Crystal record: CdGaSbSe (R3m)

The starting structure is a guess, made by putting other elements into a structure that a learned potential had relaxed, and scaling its cell.

HSE06: hybrid DFT (VASP), gave the structure
r2SCAN: meta-GGA DFT (VASP), relaxed for itself
SevenNet-l3i5: machine-learned potential, relaxed for itself

Computing times, on virtual CPUs of a shared Intel Xeon server
Method | k-points | One run
HSE06 (VASP) | 5×5×5 | 4.8 min on 16 CPUs
r2SCAN (VASP) | 8×8×8 | 2.4 min on 1 CPU
revTPSS (VASP) | 8×8×8 | 3.7 min on 1 CPU
HLE17 (VASP) | 8×8×8 | 3.3 min on 1 CPU
revM11 (VASP) | 4×4×4 | 4 min on 4 CPUs
SevenNet-l3i5 | n/a | under 1 s on 1 CPU
One run is the wall time to compute the 4-atom cell from scratch, at fixed geometry with those k-points, plus any analysis of its bands, orbitals and charges, which differs between methods. Semilocal runs correct the energies, forces and stresses of HSE06 (VASP) for a coarse k-mesh, and a single run's time leaves them out.

Spin-orbit coupling is left out of the properties listed below, though the crystal holds Sb.

The crystal is trigonal (R3m). Its primitive cell in extended XYZ format, in Å:
4
Lattice="2.1674 3.754 0 -2.1674 3.754 0 0 -2.5026 7.1162" pbc="T T T"
Ga 0 2.503 3.649
Se 0 2.503 6.117
Cd 0 5.005 7.112
Sb 0 0 2.792

Cd has 1 Sb at 2.80 and 3 Se at 2.69 Å; Ga has 3 Sb at 2.65 and 1 Se at 2.47 Å.

At 0 K, PBEsol in the program Quantum ESPRESSO finds no imaginary vibration at the zone centre.

Property | HSE06 | r2SCAN | SevenNet-l3i5
Band gap (eV) | 0.89 | 0.56 | n/a
Formation energy (eV/atom) | −0.490 | −0.480 | −0.392
Volume per atom (Å³) | 28.95 | 28.87 | 29.86
Bulk modulus (GPa) | n/a | n/a | 38
Harmonic-mean electron mass (m_e) | n/a | 0.050 | n/a
Harmonic-mean hole mass (m_e) | n/a | 0.10 | n/a

In HSE06 the gap is direct; the conduction edge is mainly Sb s, Cd s and Ga s. revM11 typically makes a semiconductor's gap 4.3 eV too wide. The hybrid revM11 in the program VASP disagrees on the band gap, giving 4.98 eV. Local-orbital LDA in the program GPAW disagrees on the band gap, giving 0.00 eV.